Relaxed structures from a DFT study of these cases:
- perovskite SrTiO3 with 2 Zr for Ti in 8 formula units; one quasi-random cell, stress-free
- perovskite SrZrO3; stress-free

They can include metastable forms, forms that only their symmetry keeps from distorting, and reference structures, such as a clean host or a free molecule. Many lattices were held, and may come from another functional. Learned potentials proposed many of the starting structures, and made any amorphous part.

A crystal, started in the perovskite structure (Sr4Ti3ZrO12), loosely relaxed in PBEsol with the lattice free:
{"group": "Cm", "cell": {"a": 11.165, "b": 11.127, "c": 7.923, "beta": 90.04}, "sites": [["O", "2a", 0.2046, 0.5, 0.9983], ["O", "2a", 0.2428, 0, 0.9985], ["O", "2a", 0.2566, 0, 0.4984], ["O", "2a", 0.2929, 0.5, 0.4983], ["O", "4b", 0.0233, 0.2668, 0.9941], ["O", "4b", 0.1199, 0.3693, 0.7015], ["O", "4b", 0.1211, 0.3684, 0.2879], ["O", "4b", 0.1251, 0.1234, 0.2563], ["O", "4b", 0.126, 0.1241, 0.7416], ["O", "4b", 0.3739, 0.1247, 0.2417], ["O", "4b", 0.3748, 0.1237, 0.7563], ["O", "4b", 0.3784, 0.3695, 0.7881], ["O", "4b", 0.3793, 0.3702, 0.2013], ["O", "4b", 0.4751, 0.2671, 0.4941], ["Sr", "2a", 0.0075, 0, 0.0044], ["Sr", "2a", 0.0112, 0, 0.5106], ["Sr", "2a", 0.4851, 0, 0.0104], ["Sr", "2a", 0.4896, 0, 0.5049], ["Sr", "4b", 0.2468, 0.243, 0.5066], ["Sr", "4b", 0.2497, 0.2436, 0.0069], ["Ti", "2a", 0.2456, 0, 0.2593], ["Ti", "2a", 0.2473, 0, 0.7591], ["Ti", "4b", 0.4957, 0.2501, 0.2652], ["Ti", "4b", 0.4993, 0.247, 0.7655], ["Zr", "2a", 0.248, 0.5, 0.75], ["Zr", "2a", 0.2498, 0.5, 0.25]]}

A crystal, started in the perovskite structure (Sr4Ti3ZrO12), loosely relaxed in PBEsol with the lattice free:
{"group": "C2", "cell": {"a": 11.18, "b": 11.147, "c": 7.891, "beta": 90.05}, "sites": [["O", "4c", 0.0075, 0.7426, 0.2501], ["O", "4c", 0.0448, 0.2388, 0.25], ["O", "4c", 0.1238, 0.8667, 0.5104], ["O", "4c", 0.1242, 0.8657, 0.9941], ["O", "4c", 0.1244, 0.6179, 0.9897], ["O", "4c", 0.1252, 0.6189, 0.5059], ["O", "4c", 0.1287, 0.1121, 0.549], ["O", "4c", 0.1288, 0.1116, 0.9619], ["O", "4c", 0.1293, 0.3729, 0.951], ["O", "4c", 0.1295, 0.3733, 0.5377], ["O", "4c", 0.2251, 0.4765, 0.243], ["O", "4c", 0.2263, 0.0095, 0.2573], ["Sr", "4c", 0.0005, 0.9906, 0.7529], ["Sr", "4c", 0.002, 0.5035, 0.7473], ["Sr", "4c", 0.2366, 0.7457, 0.7506], ["Sr", "4c", 0.2411, 0.7468, 0.2509], ["Ti", "2a", 0, 0.7495, 0], ["Ti", "2b", 0, 0.7506, 0.5], ["Ti", "4c", 0.245, 0.4967, 0.0114], ["Ti", "4c", 0.2489, 0.4987, 0.5106], ["Zr", "2a", 0, 0.2453, 0], ["Zr", "2b", 0, 0.2439, 0.5]]}

A crystal, started in the perovskite structure (Sr4Ti3ZrO12), relaxed in PBEsol with the lattice free:
{"group": "Cc", "cell": {"a": 11.137, "b": 11.168, "c": 7.92, "beta": 90.02}, "sites": [["O", "4a", 0.0151, 0.2255, 0.4819], ["O", "4a", 0.1164, 0.1275, 0.1897], ["O", "4a", 0.1214, 0.1322, 0.775], ["O", "4a", 0.1224, 0.3791, 0.7291], ["O", "4a", 0.1285, 0.3726, 0.2434], ["O", "4a", 0.2488, 0.4934, 0.9861], ["O", "4a", 0.2523, 0.0439, 0.4857], ["O", "4a", 0.3712, 0.3733, 0.7299], ["O", "4a", 0.3755, 0.3776, 0.2438], ["O", "4a", 0.3769, 0.1319, 0.1888], ["O", "4a", 0.3835, 0.1252, 0.7745], ["O", "4a", 0.4815, 0.227, 0.4814], ["Sr", "4a", 0.0012, 0.4999, 0.4958], ["Sr", "4a", 0.2449, 0.259, 0.9922], ["Sr", "4a", 0.2456, 0.2629, 0.4981], ["Sr", "4a", 0.4881, 0.4978, 0.493], ["Ti", "4a", 0.2423, 0.4992, 0.2464], ["Ti", "4a", 0.4928, 0.2511, 0.252], ["Ti", "4a", 0.496, 0.2542, 0.753], ["Zr", "4a", 0.2472, 0.0008, 0.2374]]}

A crystal, started in the perovskite structure (Sr4Ti3ZrO12), relaxed in r2SCAN+rVV10 with the lattice free:
{"group": "Cc", "cell": {"a": 11.155, "b": 11.19, "c": 7.931, "beta": 90.04}, "sites": [["O", "4a", 0.0146, 0.2273, 0.4818], ["O", "4a", 0.1171, 0.129, 0.1917], ["O", "4a", 0.1191, 0.1307, 0.7739], ["O", "4a", 0.1236, 0.3777, 0.7306], ["O", "4a", 0.1265, 0.3745, 0.2429], ["O", "4a", 0.2486, 0.4943, 0.9861], ["O", "4a", 0.2499, 0.0426, 0.4858], ["O", "4a", 0.3722, 0.3747, 0.731], ["O", "4a", 0.3736, 0.3761, 0.243], ["O", "4a", 0.378, 0.1305, 0.1913], ["O", "4a", 0.3811, 0.1272, 0.7737], ["O", "4a", 0.4817, 0.2278, 0.4816], ["Sr", "4a", 0.0025, 0.4994, 0.4941], ["Sr", "4a", 0.246, 0.2592, 0.9916], ["Sr", "4a", 0.2464, 0.2625, 0.4973], ["Sr", "4a", 0.4894, 0.4984, 0.4931], ["Ti", "4a", 0.2437, 0.4992, 0.246], ["Ti", "4a", 0.4938, 0.2506, 0.2519], ["Ti", "4a", 0.4968, 0.2536, 0.7524], ["Zr", "4a", 0.2474, 0.0008, 0.2373]]}

A crystal, started in the perovskite structure (Sr4Ti3ZrO12), relaxed in LDA with the lattice free:
{"group": "Cmc2_1", "cell": {"a": 11.029, "b": 11.079, "c": 7.818}, "sites": [["O", "4a", 0, 0.0072, 0.4877], ["O", "4a", 0, 0.453, 0.986], ["O", "8b", 0.1236, 0.1249, 0.745], ["O", "8b", 0.1244, 0.1239, 0.2299], ["O", "8b", 0.1304, 0.3703, 0.6873], ["O", "8b", 0.1311, 0.3714, 0.2788], ["O", "8b", 0.2324, 0.2749, 0.9835], ["Sr", "4a", 0, 0.2357, 0.9959], ["Sr", "4a", 0, 0.2407, 0.4908], ["Sr", "8b", 0.243, 0.0011, 0.9927], ["Ti", "4a", 0, 0.0008, 0.7435], ["Ti", "8b", 0.2486, 0.2516, 0.7509], ["Zr", "4a", 0, 0.4992, 0.7371]]}
